Relaxed structures: Fm-3m ScS(100) on Im-3m Na(100)

5 cells of ScS(100) on 4 of Na(100), with [031] along [001]; the film is strained by +1.7% and +1.7% in the plane and −0.3% along its normal. The learned potential PET-MAD placed the film on the substrate, for up to three pairs of terminations. DFT then relaxed up to 6 Å on each side of the interface, with the rest of the substrate held and the rest of the film rigid, and the same atoms of each slab alone.

The interface (24 Na, 25 S and 25 Sc atoms), relaxed in r2SCAN+rVV10:
74
Lattice="8.3667 0 0 0 8.3667 0 0 0 38.4" pbc="T T F"
Na 2.096 2.096 7.369
Na 6.28 2.096 7.369
Na 2.096 6.28 7.369
Na 6.28 6.28 7.369
Na 0.002 0.002 9.525
Na 4.185 0.002 9.525
Na 0.002 4.185 9.525
Na 4.185 4.185 9.525
Na 2.094 2.092 11.594
Na 6.277 2.092 11.594
Na 2.094 6.276 11.594
Na 6.277 6.276 11.594
Na 4.268 4.234 13.762
Na 8.315 4.253 13.769
Na 4.245 8.281 13.765
Na 8.3 8.302 13.771
Na 2.105 2.078 15.7
Na 6.278 2.079 15.782
Na 2.109 6.249 15.787
Na 6.292 6.269 16.361
Na 4.347 0.477 17.924
Na 8.225 3.642 17.925
Na 3.705 4.304 17.925
Na 0.54 8.19 17.925
S 4.63 1.183 20.616
S 7.991 2.868 20.613
S 2.97 4.53 20.615
S 6.312 6.207 20.599
S 1.285 7.891 20.613
Sc 7.115 0.346 20.849
Sc 2.127 2.028 20.821
Sc 3.806 7.017 20.848
Sc 5.503 3.701 20.851
Sc 0.452 5.404 20.851
Sc 4.635 1.183 23.229
Sc 7.987 2.868 23.227
Sc 2.971 4.533 23.229
Sc 6.312 6.208 23.226
Sc 1.286 7.885 23.227
S 7.146 0.354 23.333
S 2.128 2.025 23.32
S 5.477 3.696 23.334
S 0.457 5.374 23.334
S 3.799 7.043 23.333
Sc 7.148 0.352 25.896
S 4.638 1.189 25.896
Sc 2.128 2.025 25.896
S 7.985 2.862 25.896
Sc 5.475 3.699 25.896
S 2.965 4.535 25.896
Sc 0.455 5.372 25.896
S 6.311 6.209 25.896
Sc 3.801 7.045 25.896
S 1.291 7.882 25.896
S 7.148 0.348 28.43
S 2.128 2.022 28.43
S 5.475 3.695 28.43
S 0.455 5.368 28.43
S 3.801 7.042 28.43
Sc 4.641 1.186 28.504
Sc 7.988 2.86 28.504
Sc 2.968 4.533 28.504
Sc 6.314 6.206 28.504
Sc 1.294 7.88 28.504
Sc 7.152 0.349 30.887
Sc 2.132 2.023 30.887
Sc 5.479 3.696 30.887
Sc 0.459 5.369 30.887
Sc 3.805 7.043 30.887
S 4.641 1.186 31.172
S 7.988 2.859 31.172
S 2.968 4.533 31.172
S 6.315 6.206 31.172
S 1.295 7.879 31.172

The strained slab of Fm-3m ScS(100) alone (25 S and 25 Sc atoms), relaxed in r2SCAN+rVV10:
50
Lattice="8.3667 0 0 0 8.3667 0 0 0 24" pbc="T T F"
S 4.645 1.181 6.677
S 7.992 2.854 6.677
S 2.972 4.528 6.677
S 6.319 6.201 6.676
S 1.299 7.875 6.677
Sc 7.155 0.344 6.995
Sc 2.135 2.018 6.995
Sc 5.482 3.691 6.995
Sc 0.462 5.365 6.995
Sc 3.809 7.037 6.995
Sc 4.646 1.18 9.336
Sc 7.99 2.854 9.336
Sc 2.972 4.528 9.336
Sc 6.319 6.202 9.336
Sc 1.297 7.876 9.336
S 7.155 0.345 9.457
S 2.135 2.018 9.457
S 5.481 3.692 9.457
S 0.462 5.365 9.457
S 3.808 7.038 9.457
Sc 7.154 0.348 12.005
S 4.644 1.185 12.005
Sc 2.134 2.021 12.005
S 7.991 2.858 12.005
Sc 5.481 3.695 12.005
S 2.971 4.531 12.005
Sc 0.461 5.368 12.005
S 6.318 6.205 12.005
Sc 3.808 7.041 12.005
S 1.298 7.878 12.005
S 7.154 0.344 14.539
S 2.134 2.018 14.539
S 5.481 3.691 14.539
S 0.461 5.364 14.539
S 3.808 7.038 14.539
Sc 4.647 1.182 14.612
Sc 7.994 2.856 14.612
Sc 2.974 4.529 14.612
Sc 6.321 6.202 14.612
Sc 1.301 7.876 14.612
Sc 7.158 0.345 16.995
Sc 2.138 2.018 16.995
Sc 5.485 3.692 16.995
Sc 0.465 5.365 16.995
Sc 3.812 7.038 16.995
S 4.648 1.182 17.28
S 7.994 2.855 17.28
S 2.974 4.529 17.28
S 6.321 6.202 17.28
S 1.301 7.875 17.28
